Relaxed structures from a DFT study of O on C's site at the single Shockley stacking fault (4,2) on (0001) in SiC (P63mc)

They can include metastable forms and reference structures, such as a clean host or a free molecule. Learned potentials proposed many of the starting structures, and made any amorphous part.

A guest at one site (C143OSi144), relaxed in r2SCAN:
288
Lattice="9.2357 -5.3322 0 0 10.6644 0 -1.5393 -0.8887 30.214" pbc="T T T"
Si 4.63 -2.658 0.003
Si 3.11 0.008 0.001
Si 6.174 0.007 0.006
Si 1.562 2.69 0
Si 4.633 2.675 0.008
Si 7.712 2.674 0.029
Si 0.013 5.34 0.003
Si 3.093 5.344 0.006
Si 6.172 5.341 0.029
O 0.54 0.315 1.568
C 4.622 -2.668 1.895
C 7.71 -2.7 1.874
C 3.118 -0.002 1.898
C 6.166 -0.02 1.897
C 7.672 2.634 1.908
C 1.558 2.703 1.897
C 4.62 2.667 1.898
C 0.001 5.336 1.895
C 6.12 5.327 1.909
C 3.067 5.35 1.897
C 1.516 8.027 1.874
Si 6.156 -3.574 2.522
Si 1.577 -0.883 2.5
Si 4.637 -0.898 2.525
Si 7.705 -0.899 2.517
Si 0.026 1.811 2.499
Si 3.09 1.784 2.522
Si 6.151 1.768 2.531
Si 4.607 4.443 2.531
Si 1.542 4.465 2.525
Si -0.017 7.118 2.522
Si 3.074 7.123 2.517
Si 7.625 4.399 2.636
C 6.151 -3.565 4.408
C 1.506 -0.875 4.375
C 4.607 -0.899 4.411
C 7.687 -0.903 4.403
C -0.005 1.742 4.374
C 3.069 1.772 4.41
C 6.138 1.76 4.419
C 1.525 4.439 4.411
C 4.593 4.436 4.419
C -0.012 7.11 4.408
C 3.062 7.109 4.403
C 7.628 4.404 4.507
Si 7.681 -4.473 5.04
Si 3.059 -1.779 5.021
Si 6.146 -1.79 5.037
Si 1.531 0.884 5.035
Si 4.604 0.876 5.042
Si 7.683 0.88 5.035
Si -0.011 3.538 5.02
Si 3.061 3.55 5.042
Si 1.523 6.218 5.037
Si 4.603 6.214 5.035
Si -0.033 8.888 5.041
Si 6.116 3.531 5.07
C 7.68 -4.451 6.928
C 3.055 -1.784 6.913
C 6.142 -1.786 6.923
C 1.521 0.878 6.92
C 4.598 0.877 6.929
C 7.682 0.878 6.923
C -0.017 3.538 6.913
C 3.059 3.544 6.929
C 1.524 6.212 6.923
C 4.601 6.213 6.923
C -0.014 8.877 6.928
C 6.12 3.533 6.956
Si 4.6 -2.674 7.55
Si 7.679 -2.677 7.556
Si -0.018 -0.01 7.554
Si 3.06 -0.011 7.554
Si 6.141 -0.009 7.555
Si 1.521 2.656 7.554
Si 4.592 2.651 7.574
Si 7.676 2.656 7.558
Si -0.015 5.321 7.55
Si 3.063 5.323 7.555
Si 6.138 5.319 7.558
Si 1.521 7.989 7.556
C 4.602 -2.673 9.446
C 7.682 -2.673 9.45
C -0.014 -0.008 9.45
C 3.062 -0.01 9.449
C 6.143 -0.007 9.45
C 1.523 2.657 9.449
C -0.013 5.322 9.446
C 3.065 5.323 9.45
C 1.526 7.989 9.45
C 4.597 2.654 9.463
C 7.682 2.657 9.452
C 6.142 5.325 9.452
Si 7.683 -4.451 10.074
Si 3.064 -1.786 10.074
Si 6.143 -1.785 10.073
Si 1.524 0.88 10.074
Si 4.602 0.878 10.078
Si 7.683 0.88 10.073
Si -0.014 3.547 10.074
Si 3.062 3.546 10.078
Si 6.141 3.546 10.075
Si 1.526 6.212 10.073
Si 4.604 6.214 10.073
Si -0.014 8.879 10.074
C 7.686 -4.449 11.963
C 3.068 -1.784 11.963
C 6.146 -1.784 11.962
C 1.529 0.883 11.963
C 4.607 0.881 11.965
C 7.686 0.882 11.962
C -0.01 3.549 11.963
C 3.066 3.55 11.965
C 6.147 3.549 11.964
C 1.528 6.215 11.962
C 4.607 6.216 11.962
C -0.01 8.881 11.963
Si 6.147 -3.56 12.589
Si 1.53 -0.894 12.589
Si 4.608 -0.895 12.591
Si 7.686 -0.895 12.589
Si -0.01 1.772 12.589
Si 3.069 1.772 12.59
Si 6.147 1.771 12.589
Si 1.529 4.438 12.591
Si 4.608 4.438 12.589
Si 7.687 4.438 12.589
Si -0.01 7.104 12.589
Si 3.069 7.104 12.589
C 6.151 -3.558 14.478
C 1.533 -0.892 14.479
C 4.612 -0.893 14.479
C 7.69 -0.892 14.478
C -0.006 1.774 14.479
C 3.072 1.774 14.479
C 6.151 1.774 14.479
C 1.533 4.44 14.479
C 4.611 4.44 14.479
C 7.69 4.44 14.479
C -0.006 7.106 14.478
C 3.072 7.106 14.478
Si 4.612 -2.67 15.104
Si 7.691 -2.669 15.104
Si -0.005 -0.003 15.104
Si 3.073 -0.003 15.104
Si 6.152 -0.003 15.104
Si 1.534 2.663 15.104
Si 4.612 2.663 15.104
Si 7.691 2.663 15.104
Si -0.006 5.329 15.104
Si 3.073 5.329 15.104
Si 6.152 5.329 15.104
Si 1.534 7.995 15.104
C 4.616 -2.667 16.993
C 7.695 -2.667 16.993
C -0.002 -0.001 16.993
C 3.077 -0.001 16.993
C 6.155 -0.001 16.993
C 1.537 2.665 16.993
C 4.616 2.665 16.992
C 7.695 2.665 16.993
C -0.002 5.331 16.993
C 3.077 5.331 16.993
C 6.155 5.331 16.993
C 1.537 7.997 16.993
Si 7.695 -4.444 17.623
Si 3.077 -1.778 17.623
Si 6.156 -1.778 17.623
Si 1.538 0.888 17.623
Si 4.617 0.888 17.623
Si 7.695 0.888 17.623
Si -0.001 3.554 17.623
Si 3.077 3.554 17.623
Si 6.156 3.554 17.623
Si 1.538 6.22 17.623
Si 4.617 6.22 17.623
Si -0.001 8.886 17.623
C 7.699 -4.442 19.517
C 3.081 -1.775 19.518
C 6.16 -1.776 19.517
C 1.542 0.89 19.518
C 4.621 0.891 19.517
C 7.699 0.89 19.518
C 0.003 3.556 19.518
C 3.081 3.556 19.517
C 6.16 3.556 19.517
C 1.542 6.223 19.517
C 4.621 6.223 19.518
C 0.003 8.889 19.517
Si 4.621 -2.664 20.141
Si 7.7 -2.664 20.141
Si 0.003 0.002 20.141
Si 3.082 0.003 20.141
Si 6.16 0.002 20.141
Si 1.543 2.668 20.141
Si 4.621 2.668 20.141
Si 7.699 2.668 20.141
Si 0.004 5.334 20.141
Si 3.082 5.334 20.141
Si 6.16 5.334 20.141
Si 1.543 8 20.141
C 4.625 -2.662 22.029
C 7.703 -2.662 22.029
C 0.007 0.004 22.029
C 3.086 0.005 22.03
C 6.164 0.005 22.029
C 1.547 2.67 22.03
C 4.625 2.67 22.03
C 7.703 2.67 22.029
C 0.007 5.337 22.029
C 3.086 5.336 22.029
C 6.164 5.336 22.029
C 1.547 8.002 22.029
Si 6.165 -3.551 22.66
Si 1.548 -0.884 22.659
Si 4.625 -0.884 22.66
Si 7.704 -0.883 22.659
Si 0.008 1.783 22.659
Si 3.088 1.783 22.663
Si 6.164 1.782 22.661
Si 1.547 4.448 22.66
Si 4.625 4.447 22.661
Si 7.704 4.448 22.66
Si 0.007 7.115 22.66
Si 3.087 7.113 22.659
C 6.169 -3.549 24.554
C 1.552 -0.882 24.552
C 4.629 -0.883 24.555
C 7.707 -0.879 24.552
C 0.013 1.785 24.552
C 3.093 1.786 24.56
C 6.168 1.784 24.556
C 4.629 4.449 24.556
C 1.55 4.45 24.555
C 7.708 4.45 24.554
C 0.011 7.117 24.554
C 3.092 7.114 24.552
Si 4.63 -2.661 25.178
Si 7.709 -2.655 25.172
Si 0.014 0.008 25.173
Si 3.091 0.007 25.181
Si 6.168 0.007 25.179
Si 1.552 2.674 25.181
Si 4.633 2.675 25.188
Si 7.707 2.673 25.179
Si 0.011 5.34 25.178
Si 3.09 5.338 25.179
Si 6.168 5.338 25.179
Si 1.555 8.004 25.173
C 4.634 -2.66 27.066
C 7.712 -2.649 27.058
C 0.016 0.009 27.061
C 3.095 0.01 27.069
C 6.169 0.009 27.067
C 1.555 2.675 27.069
C 4.64 2.679 27.085
C 7.712 2.675 27.07
C 0.013 5.343 27.066
C 3.092 5.338 27.068
C 6.172 5.341 27.07
C 1.561 8.004 27.058
Si 7.712 -4.422 27.672
Si 3.097 -1.769 27.692
Si 6.171 -1.768 27.692
Si 1.555 0.898 27.695
Si 4.633 0.898 27.703
Si 7.707 0.895 27.695
Si 0.016 3.567 27.692
Si 3.094 3.564 27.703
Si 6.184 3.57 27.712
Si 1.554 6.229 27.692
Si 4.629 6.227 27.695
Si 0.026 8.89 27.672
C 7.715 -4.409 29.555
C 3.1 -1.77 29.578
C 6.172 -1.77 29.58
C 1.553 0.897 29.584
C 4.635 0.902 29.589
C 7.704 0.896 29.582
C 0.017 3.571 29.578
C 3.099 3.564 29.589
C 6.209 3.585 29.637
C 1.553 6.231 29.58
C 4.628 6.224 29.582
C 0.039 8.887 29.555
Si -1.452 -0.838 30.115
Si 6.164 -3.548 30.198
Si 0.008 7.112 30.198

A guest at one site (C143OSi144), relaxed in r2SCAN:
288
Lattice="9.2357 -5.3322 0 0 10.6644 0 -1.5393 -0.8887 30.214" pbc="T T T"
C 4.616 -2.665 1.896
C 7.706 -2.7 1.901
C 3.045 0.009 1.901
C 6.157 0 1.892
C 1.53 2.632 1.901
C 4.62 2.667 1.896
C 7.721 2.691 1.901
C 0 5.33 1.896
C 3.079 5.332 1.892
C 6.191 5.341 1.901
C 1.515 8.024 1.901
O 0 0 2.195
Si 6.15 -3.551 2.529
Si 4.613 -0.889 2.52
Si 7.7 -0.892 2.52
Si 3.086 1.782 2.529
Si 6.159 1.782 2.52
Si 1.536 4.44 2.52
Si 4.623 4.443 2.52
Si 0 7.102 2.529
Si 3.077 7.114 2.52
Si 1.572 -0.908 2.564
Si 0 1.816 2.564
Si 7.664 4.425 2.564
C 6.154 -3.553 4.417
C 1.537 -0.887 4.422
C 4.616 -0.887 4.411
C 7.696 -0.891 4.411
C 0 1.775 4.422
C 3.082 1.779 4.417
C 6.16 1.778 4.411
C 1.54 4.442 4.411
C 4.62 4.445 4.411
C 7.699 4.445 4.422
C 0 7.107 4.417
C 3.077 7.11 4.411
Si 3.087 -1.782 5.047
Si 6.156 -1.775 5.042
Si 4.621 0.889 5.042
Si 7.696 0.887 5.042
Si 0 3.564 5.047
Si 3.08 3.557 5.042
Si 6.15 3.551 5.047
Si 1.541 6.219 5.042
Si 4.616 6.221 5.042
Si 7.688 -4.438 5.053
Si 1.548 0.894 5.053
Si 0 8.877 5.053
C 7.696 -4.443 6.931
C 3.079 -1.777 6.928
C 6.157 -1.776 6.927
C 1.54 0.889 6.931
C 4.619 0.889 6.927
C 7.696 0.888 6.927
C 0 3.555 6.928
C 3.079 3.556 6.927
C 6.158 3.555 6.928
C 1.54 6.22 6.927
C 4.617 6.221 6.927
C 0 8.887 6.931
Si 4.619 -2.666 7.562
Si 7.695 -2.664 7.563
Si 0 0 7.565
Si 3.081 0 7.563
Si 6.157 0 7.563
Si 1.541 2.668 7.563
Si 4.617 2.666 7.562
Si 7.696 2.664 7.563
Si 0 5.333 7.562
Si 3.079 5.332 7.563
Si 6.155 5.333 7.563
Si 1.541 7.997 7.563
C 4.618 -2.666 9.451
C 7.697 -2.666 9.451
C 0 0 9.452
C 3.079 0 9.451
C 6.157 0 9.452
C 1.54 2.667 9.451
C 4.618 2.666 9.451
C 7.697 2.666 9.451
C 0 5.332 9.451
C 3.079 5.332 9.452
C 6.157 5.332 9.451
C 1.54 7.998 9.451
Si 7.696 -4.443 10.08
Si 3.079 -1.777 10.08
Si 6.157 -1.777 10.08
Si 1.54 0.889 10.08
Si 4.618 0.889 10.08
Si 7.697 0.889 10.08
Si 0 3.555 10.08
Si 3.079 3.555 10.08
Si 6.157 3.555 10.08
Si 1.54 6.221 10.08
Si 4.618 6.221 10.08
Si 0 8.887 10.08
C 7.697 -4.443 11.962
C 3.079 -1.777 11.962
C 6.157 -1.777 11.962
C 1.54 0.889 11.962
C 4.618 0.889 11.962
C 7.697 0.889 11.962
C 0 3.555 11.962
C 3.079 3.555 11.962
C 6.157 3.555 11.962
C 1.54 6.221 11.962
C 4.618 6.221 11.962
C 0 8.887 11.962
Si 6.157 -3.555 12.593
Si 1.54 -0.888 12.593
Si 4.618 -0.888 12.593
Si 7.697 -0.888 12.593
Si 0 1.778 12.593
Si 3.079 1.778 12.593
Si 6.157 1.778 12.593
Si 1.54 4.444 12.593
Si 4.618 4.444 12.593
Si 7.697 4.444 12.593
Si 0 7.11 12.593
Si 3.079 7.11 12.593
C 6.158 -3.555 14.475
C 1.54 -0.888 14.475
C 4.618 -0.888 14.475
C 7.697 -0.888 14.475
C 0 1.778 14.475
C 3.079 1.778 14.475
C 6.158 1.778 14.475
C 1.54 4.444 14.475
C 4.618 4.444 14.475
C 7.697 4.444 14.476
C 0 7.11 14.475
C 3.079 7.11 14.475
Si 4.618 -2.666 15.105
Si 7.697 -2.666 15.105
Si 0 0 15.105
Si 3.079 0 15.105
Si 6.158 0 15.105
Si 1.54 2.666 15.105
Si 4.618 2.666 15.105
Si 7.697 2.666 15.105
Si 0 5.333 15.105
Si 3.079 5.333 15.105
Si 6.157 5.333 15.105
Si 1.54 7.999 15.105
C 4.618 -2.666 16.987
C 7.697 -2.666 16.987
C 0 0 16.988
C 3.079 0 16.987
C 6.158 0 16.987
C 1.54 2.666 16.987
C 4.618 2.666 16.987
C 7.697 2.666 16.988
C 0 5.333 16.987
C 3.079 5.333 16.987
C 6.158 5.333 16.988
C 1.54 7.999 16.987
Si 7.697 -4.443 17.622
Si 3.079 -1.777 17.622
Si 6.157 -1.777 17.622
Si 1.54 0.889 17.622
Si 4.618 0.889 17.622
Si 7.697 0.889 17.622
Si 0.001 3.555 17.622
Si 3.079 3.555 17.622
Si 6.158 3.555 17.622
Si 1.54 6.221 17.622
Si 4.618 6.221 17.622
Si 0 8.887 17.622
C 7.697 -4.443 19.511
C 3.079 -1.777 19.51
C 6.157 -1.777 19.51
C 1.54 0.889 19.511
C 4.618 0.889 19.51
C 7.697 0.889 19.511
C 0.001 3.555 19.51
C 3.079 3.555 19.51
C 6.157 3.555 19.511
C 1.54 6.221 19.51
C 4.618 6.221 19.511
C 0.001 8.887 19.511
Si 4.618 -2.665 20.138
Si 7.697 -2.665 20.137
Si 0 0 20.139
Si 3.08 0 20.138
Si 6.157 0 20.138
Si 1.54 2.667 20.138
Si 4.618 2.666 20.137
Si 7.697 2.666 20.139
Si 0.001 5.332 20.138
Si 3.078 5.332 20.138
Si 6.158 5.333 20.139
Si 1.54 7.998 20.137
C 4.618 -2.665 22.021
C 7.697 -2.664 22.018
C 0.001 0.001 22.022
C 3.08 0 22.021
C 6.157 0 22.021
C 1.54 2.667 22.021
C 4.617 2.666 22.018
C 7.697 2.666 22.021
C 0.001 5.332 22.021
C 3.078 5.332 22.021
C 6.157 5.333 22.021
C 1.541 7.998 22.018
Si 6.158 -3.552 22.654
Si 1.542 -0.89 22.654
Si 4.618 -0.888 22.658
Si 7.697 -0.887 22.656
Si 0 1.78 22.654
Si 3.078 1.777 22.656
Si 6.155 1.777 22.654
Si 1.54 4.444 22.658
Si 4.617 4.442 22.654
Si 7.697 4.444 22.658
Si 0.003 7.109 22.654
Si 3.08 7.109 22.656
C 6.159 -3.549 24.541
C 1.544 -0.892 24.541
C 4.618 -0.888 24.55
C 7.697 -0.886 24.545
C -0.001 1.783 24.541
C 3.077 1.776 24.546
C 6.153 1.776 24.541
C 1.54 4.444 24.55
C 4.614 4.44 24.541
C 7.697 4.444 24.548
C 0.006 7.108 24.541
C 3.081 7.109 24.545
Si 4.619 -2.667 25.175
Si 7.697 -2.663 25.174
Si 0.01 0.006 25.163
Si 3.077 0 25.175
Si 6.159 0.002 25.175
Si 1.539 2.665 25.175
Si 4.616 2.665 25.174
Si 7.697 2.656 25.163
Si 0 5.334 25.175
Si 3.081 5.333 25.175
Si 6.148 5.338 25.163
Si 1.542 7.997 25.174
C 0.03 0.017 27.034
C 7.697 2.632 27.034
C 6.128 5.35 27.034
C 4.614 -2.662 27.067
C 7.697 -2.672 27.057
C 3.085 0.002 27.067
C 6.156 -0.005 27.067
C 1.544 2.671 27.067
C 4.624 2.67 27.056
C 0.002 5.327 27.067
C 3.073 5.334 27.067
C 1.534 8.002 27.057
Si 7.697 -4.493 27.678
Si 3.071 -1.776 27.682
Si 6.16 -1.785 27.682
Si 1.546 0.893 27.673
Si 4.623 0.895 27.682
Si 7.697 0.882 27.673
Si -0.002 3.548 27.682
Si 3.087 3.556 27.682
Si 6.201 3.58 27.678
Si 1.535 6.227 27.682
Si 4.612 6.225 27.673
Si -0.042 8.912 27.678
Si 7.697 4.444 29.542
C 7.697 -4.374 29.583
C 3.082 -1.777 29.586
C 6.156 -1.775 29.586
C 1.536 0.887 29.584
C 4.617 0.887 29.586
C 7.697 0.893 29.584
C 6.098 3.521 29.584
C 0.002 3.557 29.586
C 3.076 3.555 29.586
C 1.541 6.219 29.586
C 4.622 6.219 29.584
C 0.06 8.853 29.583
Si 3.077 -3.554 30.2
Si 6.162 -3.551 30.202
Si 1.541 -0.894 30.202
Si 4.618 -0.888 30.193
Si -0.004 1.781 30.202
Si 3.08 1.778 30.2
Si 6.152 1.78 30.202
Si -1.539 4.442 30.2
Si 1.54 4.444 30.193
Si 4.617 4.438 30.202
Si 0.006 7.112 30.202

A guest at one site (C143OSi144), relaxed in r2SCAN:
288
Lattice="9.2357 -5.3322 0 0 10.6644 0 -1.5393 -0.8887 30.214" pbc="T T T"
Si 4.624 -2.66 0.003
Si 6.165 0.006 0.015
Si 4.623 2.669 0
Si 7.712 2.661 0.008
Si 0.008 5.335 0.003
Si 3.088 5.336 0.015
Si 6.161 5.348 0.008
O 0.261 0.151 1.769
C 4.618 -2.664 1.894
C 7.712 -2.698 1.885
C 3.091 0.006 1.889
C 6.157 -0.008 1.9
C 7.717 2.613 1.868
C 1.551 2.674 1.889
C 4.592 2.652 1.874
C 0.002 5.332 1.894
C 3.072 5.336 1.9
C 6.121 5.376 1.868
C 1.519 8.027 1.885
Si 6.153 -3.557 2.528
Si 1.611 -0.898 2.521
Si 4.632 -0.892 2.526
Si 7.697 -0.886 2.525
Si 0.028 1.844 2.521
Si 3.087 1.782 2.527
Si 1.543 4.458 2.526
Si -0.004 7.108 2.528
Si 3.081 7.109 2.525
Si 6.142 1.815 2.559
Si 4.643 4.411 2.559
Si 7.164 4.136 2.758
C 6.152 -3.563 4.41
C 1.518 -0.877 4.374
C 4.607 -0.898 4.408
C 7.691 -0.902 4.404
C 6.146 1.734 4.437
C 0 1.753 4.374
C 3.076 1.776 4.412
C 1.525 4.439 4.408
C 4.575 4.456 4.437
C -0.01 7.109 4.41
C 3.065 7.112 4.404
C 7.713 4.453 4.485
Si 7.694 -4.45 5.044
Si 3.07 -1.782 5.022
Si 6.149 -1.782 5.038
Si 1.538 0.888 5.035
Si 7.683 0.874 5.045
Si -0.008 3.55 5.022
Si 6.131 3.54 4.986
Si 1.531 6.216 5.038
Si 4.598 6.217 5.045
Si -0.007 8.888 5.044
Si 4.614 0.873 5.051
Si 3.063 3.56 5.051
C 7.687 -4.443 6.925
C 3.062 -1.779 6.913
C 6.147 -1.78 6.922
C 1.527 0.882 6.917
C 4.602 0.881 6.932
C 7.692 0.881 6.927
C -0.01 3.542 6.913
C 3.064 3.545 6.932
C 6.137 3.543 6.919
C 1.532 6.214 6.922
C 4.609 6.221 6.927
C -0.004 8.879 6.925
Si -0.012 -0.007 7.549
Si 7.679 2.663 7.548
Si 6.146 5.319 7.548
Si 4.608 -2.669 7.552
Si 7.684 -2.672 7.556
Si 3.067 -0.005 7.556
Si 6.147 -0.003 7.553
Si 1.529 2.658 7.556
Si 4.609 2.661 7.558
Si -0.008 5.325 7.552
Si 3.071 5.325 7.553
Si 1.528 7.99 7.556
C 4.608 -2.668 9.447
C 7.688 -2.669 9.449
C -0.009 -0.005 9.446
C 3.067 -0.006 9.449
C 6.149 -0.004 9.448
C 1.528 2.659 9.449
C 7.688 2.662 9.446
C -0.007 5.324 9.447
C 3.071 5.327 9.448
C 6.149 5.328 9.446
C 1.533 7.992 9.449
C 4.607 2.66 9.454
Si 7.687 -4.448 10.07
Si 3.07 -1.782 10.074
Si 6.148 -1.78 10.072
Si 1.529 0.883 10.073
Si 4.608 0.884 10.073
Si 7.689 0.885 10.07
Si -0.009 3.549 10.074
Si 3.07 3.549 10.073
Si 6.149 3.55 10.07
Si 1.532 6.215 10.072
Si 4.611 6.217 10.07
Si -0.009 8.882 10.07
C 7.69 -4.447 11.961
C 3.072 -1.781 11.963
C 6.15 -1.781 11.962
C 1.533 0.885 11.962
C 4.611 0.884 11.963
C 7.69 0.885 11.96
C -0.006 3.551 11.963
C 3.071 3.551 11.963
C 6.151 3.551 11.962
C 1.533 6.217 11.962
C 4.612 6.218 11.96
C -0.006 8.884 11.961
Si 6.151 -3.558 12.587
Si 1.533 -0.892 12.588
Si 4.612 -0.892 12.588
Si 7.69 -0.892 12.587
Si -0.006 1.774 12.588
Si 3.073 1.774 12.587
Si 6.151 1.774 12.587
Si 1.533 4.44 12.588
Si 4.612 4.44 12.587
Si 7.69 4.44 12.587
Si -0.006 7.106 12.587
Si 3.073 7.106 12.587
C 6.153 -3.557 14.477
C 1.535 -0.891 14.478
C 4.614 -0.891 14.478
C 7.692 -0.891 14.478
C -0.004 1.775 14.478
C 3.074 1.775 14.478
C 6.153 1.775 14.477
C 1.535 4.441 14.478
C 4.614 4.441 14.477
C 7.693 4.441 14.478
C -0.004 7.107 14.477
C 3.075 7.107 14.478
Si 4.614 -2.668 15.103
Si 7.693 -2.668 15.102
Si -0.004 -0.002 15.103
Si 3.075 -0.002 15.103
Si 6.153 -0.002 15.103
Si 1.536 2.664 15.103
Si 4.614 2.664 15.102
Si 7.693 2.664 15.102
Si -0.004 5.33 15.103
Si 3.075 5.33 15.103
Si 6.154 5.33 15.102
Si 1.536 7.996 15.102
C 4.616 -2.667 16.993
C 7.695 -2.667 16.993
C -0.002 -0.001 16.993
C 3.077 -0.001 16.993
C 6.155 -0.001 16.993
C 1.538 2.665 16.993
C 4.616 2.665 16.992
C 7.695 2.665 16.992
C -0.002 5.331 16.993
C 3.077 5.331 16.993
C 6.155 5.331 16.992
C 1.538 7.997 16.993
Si 7.695 -4.444 17.622
Si 3.077 -1.778 17.622
Si 6.156 -1.778 17.622
Si 1.538 0.888 17.622
Si 4.617 0.888 17.622
Si 7.695 0.888 17.622
Si -0.001 3.554 17.622
Si 3.077 3.554 17.622
Si 6.156 3.554 17.622
Si 1.538 6.22 17.622
Si 4.617 6.22 17.622
Si -0.001 8.886 17.622
C 7.697 -4.443 19.518
C 3.079 -1.777 19.518
C 6.158 -1.777 19.518
C 1.54 0.889 19.518
C 4.619 0.889 19.518
C 7.697 0.889 19.518
C 0.001 3.555 19.518
C 3.08 3.555 19.518
C 6.158 3.555 19.518
C 1.54 6.221 19.518
C 4.619 6.222 19.518
C 0.001 8.888 19.518
Si 4.619 -2.665 20.141
Si 7.698 -2.665 20.141
Si 0.001 0.001 20.141
Si 3.08 0.001 20.141
Si 6.158 0.001 20.141
Si 1.541 2.667 20.141
Si 4.619 2.667 20.141
Si 7.698 2.667 20.141
Si 0.001 5.333 20.141
Si 3.08 5.333 20.141
Si 6.158 5.333 20.141
Si 1.54 7.999 20.141
C 4.621 -2.664 22.03
C 7.7 -2.664 22.03
C 0.003 0.002 22.03
C 3.082 0.003 22.03
C 6.161 0.002 22.03
C 1.543 2.668 22.03
C 4.622 2.668 22.031
C 7.699 2.668 22.03
C 0.003 5.334 22.03
C 3.082 5.334 22.03
C 6.16 5.334 22.03
C 1.542 8 22.03
Si 6.161 -3.553 22.66
Si 1.543 -0.886 22.66
Si 4.622 -0.886 22.659
Si 7.7 -0.887 22.66
Si 0.004 1.78 22.66
Si 3.084 1.78 22.662
Si 6.161 1.78 22.661
Si 1.543 4.446 22.659
Si 4.622 4.446 22.661
Si 7.7 4.446 22.66
Si 0.003 7.112 22.66
Si 3.082 7.112 22.66
C 6.163 -3.552 24.556
C 1.545 -0.885 24.555
C 4.624 -0.885 24.553
C 7.702 -0.886 24.556
C 0.006 1.781 24.555
C 3.087 1.783 24.559
C 6.163 1.781 24.558
C 1.545 4.447 24.553
C 4.624 4.447 24.558
C 7.701 4.447 24.555
C 0.005 7.113 24.556
C 3.083 7.113 24.556
Si 4.623 -2.661 25.177
Si 7.702 -2.663 25.179
Si 0.006 0.003 25.176
Si 3.086 0.004 25.178
Si 6.163 0.002 25.179
Si 1.546 2.671 25.178
Si 4.628 2.672 25.186
Si 7.702 2.67 25.18
Si 0.007 5.335 25.177
Si 3.083 5.336 25.179
Si 6.163 5.335 25.18
Si 1.545 8.002 25.179
C 4.625 -2.66 27.065
C 7.704 -2.662 27.072
C 0.006 0.004 27.066
C 3.087 0.005 27.066
C 6.164 0.003 27.067
C 1.548 2.671 27.066
C 4.632 2.675 27.082
C 7.705 2.671 27.073
C 0.009 5.335 27.065
C 3.085 5.337 27.067
C 6.165 5.337 27.073
C 1.546 8.003 27.072
Si 7.705 -4.439 27.689
Si 3.088 -1.771 27.694
Si 6.163 -1.773 27.696
Si 1.548 0.894 27.687
Si 4.627 0.892 27.699
Si 7.705 0.888 27.69
Si 0.01 3.56 27.694
Si 3.086 3.561 27.699
Si 6.174 3.564 27.708
Si 1.546 6.224 27.696
Si 4.622 6.229 27.69
Si 0.009 8.892 27.689
C 7.709 -4.438 29.595
C 3.089 -1.771 29.58
C 6.165 -1.775 29.584
C 1.546 0.893 29.57
C 4.629 0.896 29.582
C 7.706 0.889 29.573
C 0.01 3.561 29.58
C 3.09 3.561 29.582
C 6.189 3.573 29.632
C 1.545 6.226 29.584
C 4.623 6.229 29.573
C 0.011 8.895 29.595
Si 6.155 -3.55 30.208
Si -1.5 -0.866 30.174
Si 1.562 -0.877 30.211
Si 0.021 1.792 30.211
Si 0.003 7.106 30.208
